Relaxed structures: Fm-3m MgS(100) on I41/a CaMoO4(001)

2 cells of MgS(100) on 1 of CaMoO4(001), with [010] along [100]; the film is strained by +0.6% and +0.6% in the plane and −0.1% along its normal. The learned potential PET-MAD placed the film on the substrate, for up to three pairs of terminations. DFT then relaxed up to 6 Å on each side of the interface, with the rest of the substrate held and the rest of the film rigid, and the same atoms of each slab alone.

The interface (7 Ca, 14 Mg, 7 Mo, 28 O and 14 S atoms), relaxed in r2SCAN+rVV10:
70
Lattice="5.2092 0 0 0 5.2092 0 0 0 50.4" pbc="T T F"
O 4.327 1.164 7.006
O 0.876 4.057 7.005
Mo 5.205 0.004 7.98
Ca 2.602 2.605 8.033
O 1.283 0.893 8.883
O 3.923 4.317 8.882
O 3.955 1.758 9.819
O 1.255 3.451 9.821
Ca 2.603 0 10.756
Mo 0 2.604 10.761
O 0.802 1.357 11.733
O 4.406 3.852 11.732
O 3.404 1.343 12.642
O 1.805 3.866 12.642
Ca 0 0 13.61
Mo 2.605 2.605 13.61
O 1.343 1.805 14.578
O 3.866 3.404 14.578
O 3.866 0.799 15.468
O 1.343 4.41 15.468
Mo 2.605 0 16.436
Ca 0 2.605 16.436
O 1.805 1.262 17.404
O 3.404 3.947 17.404
O 4.41 1.262 18.294
O 0.799 3.947 18.294
Mo 0 0 19.262
Ca 2.605 2.605 19.262
O 1.262 0.799 20.23
O 3.947 4.41 20.23
O 3.955 1.808 21.129
O 1.257 3.399 21.131
Mo 0.001 2.603 22.104
Ca 2.606 5.208 22.091
O 0.822 1.329 23.038
O 4.394 3.881 23.037
O 3.485 1.388 23.949
O 1.732 3.82 23.96
Mo 2.611 2.601 24.915
Ca 0.003 5.208 24.904
O 1.435 1.613 25.805
O 3.799 3.574 25.805
S 3.961 1.2 27.731
S 1.282 3.979 27.733
Mg 1.343 1.351 27.86
Mg 3.901 3.827 27.86
Mg 3.938 1.256 30.347
Mg 1.308 3.921 30.348
S 1.331 1.312 30.385
S 3.914 3.866 30.386
Mg 1.321 1.286 32.963
S 3.925 1.286 32.963
S 1.321 3.891 32.963
Mg 3.925 3.891 32.963
S 1.321 1.286 35.55
Mg 3.925 1.286 35.55
Mg 1.321 3.891 35.55
S 3.925 3.891 35.55
Mg 1.321 1.286 38.137
S 3.925 1.286 38.137
S 1.321 3.891 38.137
Mg 3.925 3.891 38.137
S 1.32 1.284 40.693
S 3.925 3.888 40.693
Mg 3.926 1.286 40.771
Mg 1.322 3.89 40.771
Mg 1.32 1.286 43.194
Mg 3.924 3.891 43.194
S 3.925 1.284 43.375
S 1.32 3.888 43.375

The strained slab of Fm-3m MgS(100) alone (14 Mg and 14 S atoms), relaxed in r2SCAN+rVV10:
28
Lattice="5.2092 0 0 0 5.2092 0 0 0 28.8" pbc="T T F"
S 3.933 1.277 6.561
S 1.329 3.882 6.561
Mg 1.328 1.278 6.746
Mg 3.933 3.883 6.746
S 1.329 1.279 9.244
Mg 3.933 1.279 9.18
Mg 1.329 3.884 9.18
S 3.933 3.883 9.244
Mg 1.329 1.282 11.813
S 3.934 1.282 11.813
S 1.329 3.886 11.813
Mg 3.934 3.886 11.813
S 1.329 1.282 14.4
Mg 3.934 1.282 14.4
Mg 1.329 3.886 14.4
S 3.934 3.886 14.4
Mg 1.329 1.282 16.987
S 3.934 1.282 16.987
S 1.329 3.886 16.987
Mg 3.934 3.886 16.987
S 1.329 1.279 19.543
S 3.933 3.883 19.543
Mg 3.935 1.281 19.62
Mg 1.33 3.885 19.62
Mg 1.328 1.281 22.044
Mg 3.933 3.886 22.044
S 3.933 1.279 22.225
S 1.329 3.884 22.225
